Relaxed structures: β-In0.25Ga1.75O3/β-In0.5Ga1.5O3 on β-Al0.75In0.5Ga0.75O3(010)

Each layer is strained to the substrate's lattice, and an alloy is one ordered cell. In a superlattice, the layers' middles were held while the interfaces relaxed.

A superlattice of the two layers (Ga45In11O84), relaxed in r2SCAN:
140
Lattice="5.843 0 0 -2.7852 12.1345 0 0 0 21.8807" pbc="T T T"
O 2.97 6.286 0.002
In 0.031 8.031 0.023
O 4.337 0.039 1.53
Ga 1.324 1.826 1.53
O 1.536 3.862 1.539
O 4.398 4.026 1.528
Ga 0.073 4.996 1.548
Ga 1.691 10.264 1.536
O -1.308 12.04 1.541
Ga 3.026 7.258 1.584
O 1.47 8.261 1.635
O -1.229 8.132 1.689
Ga 4.36 1.012 3.09
O 0.144 1.875 3.084
O 2.748 1.954 3.097
In 3.036 4.119 3.091
O 0.164 6.067 3.062
O 2.962 6.249 3.115
Ga 0.049 8.055 3.127
O 0.255 10.059 3.091
O 2.866 10.178 3.091
Ga -1.344 11.024 3.083
Ga 1.323 1.831 4.629
O 1.529 3.895 4.629
O 4.427 4.072 4.629
Ga 0.088 5.073 4.629
Ga 3.044 7.298 4.629
O -1.153 8.104 4.629
O 1.43 8.231 4.629
Ga 1.653 10.213 4.629
O -1.313 12.023 4.629
O 1.527 12.133 4.629
Ga 4.35 1.006 6.172
O 0.14 1.86 6.172
O 2.747 1.966 6.172
In 3.038 4.151 6.172
O 0.179 6.089 6.172
O 2.991 6.292 6.172
Ga 0.039 8.047 6.172
O 0.244 10.041 6.172
O 2.865 10.138 6.172
Ga -1.357 11.016 6.172
O 4.317 0.012 7.721
Ga 1.324 1.829 7.717
O 1.529 3.893 7.715
O 4.429 4.071 7.717
Ga 0.09 5.074 7.724
Ga 3.043 7.285 7.718
O -1.156 8.093 7.698
O 1.434 8.232 7.715
Ga 1.658 10.23 7.724
O -1.311 12.027 7.714
O 2.963 6.25 9.242
Ga 0.046 8.059 9.217
Ga 4.363 1.015 9.269
O 0.149 1.872 9.271
O 2.75 1.955 9.257
In 3.038 4.118 9.26
O 0.165 6.069 9.291
O 0.253 10.061 9.255
O 2.866 10.19 9.264
Ga -1.342 11.035 9.269
O -1.225 8.127 10.666
O 1.471 8.266 10.724
O 4.337 0.041 10.831
Ga 1.326 1.829 10.831
O 1.536 3.863 10.817
O 4.395 4.034 10.83
Ga 0.073 5 10.81
Ga 3.026 7.259 10.776
Ga 1.694 10.266 10.826
O -1.305 12.041 10.818
In 0.031 8.03 12.344
Ga 4.362 1.028 12.396
O 0.156 1.874 12.397
O 2.747 1.955 12.382
In 3.014 4.131 12.385
O 0.16 5.908 12.418
O 2.968 6.292 12.365
O 0.301 10.178 12.387
O 2.894 10.202 12.389
Ga -1.329 11.086 12.395
O 4.354 0.068 13.972
Ga 1.326 1.826 13.97
O 1.542 3.835 13.967
O 4.356 3.995 13.968
Ga 0.052 4.922 13.975
Ga 3.007 7.226 13.967
O -1.293 8.152 13.955
O 1.508 8.297 13.959
Ga 1.727 10.295 13.975
O -1.302 12.053 13.967
Ga 4.37 1.033 15.55
O 0.161 1.885 15.55
O 2.746 1.941 15.55
In 3.01 4.099 15.55
O 0.131 5.889 15.55
O 2.927 6.246 15.55
In 0.048 8.036 15.55
O 0.312 10.193 15.55
O 2.897 10.25 15.55
Ga -1.313 11.101 15.55
O 4.357 0.079 17.133
Ga 1.324 1.824 17.133
O 1.539 3.834 17.133
O 4.357 3.993 17.133
Ga 0.051 4.923 17.133
Ga 3.006 7.211 17.133
O -1.299 8.142 17.133
O 1.519 8.301 17.133
Ga 1.734 10.311 17.133
O -1.299 12.055 17.133
Ga 4.37 1.035 18.709
O 0.159 1.889 18.708
O 2.745 1.94 18.711
In 3.009 4.103 18.708
O 0.134 5.894 18.702
O 2.934 6.251 18.718
In 0.044 8.034 18.717
O 0.314 10.19 18.704
O 2.899 10.238 18.706
Ga -1.313 11.091 18.705
O 4.355 0.064 20.28
Ga 1.329 1.824 20.28
O 1.543 3.836 20.284
O 4.361 3.989 20.281
Ga 0.054 4.92 20.274
Ga 3.007 7.231 20.292
O -1.3 8.167 20.303
O 1.507 8.296 20.297
Ga 1.727 10.294 20.279
O -1.304 12.05 20.282
O 0.155 1.875 21.847
O 0.16 5.91 21.825
Ga -1.329 11.081 21.85
Ga 4.363 1.029 21.851
O 2.746 1.952 21.862
In 3.016 4.127 21.858
O 0.303 10.178 21.858
O 2.894 10.197 21.859
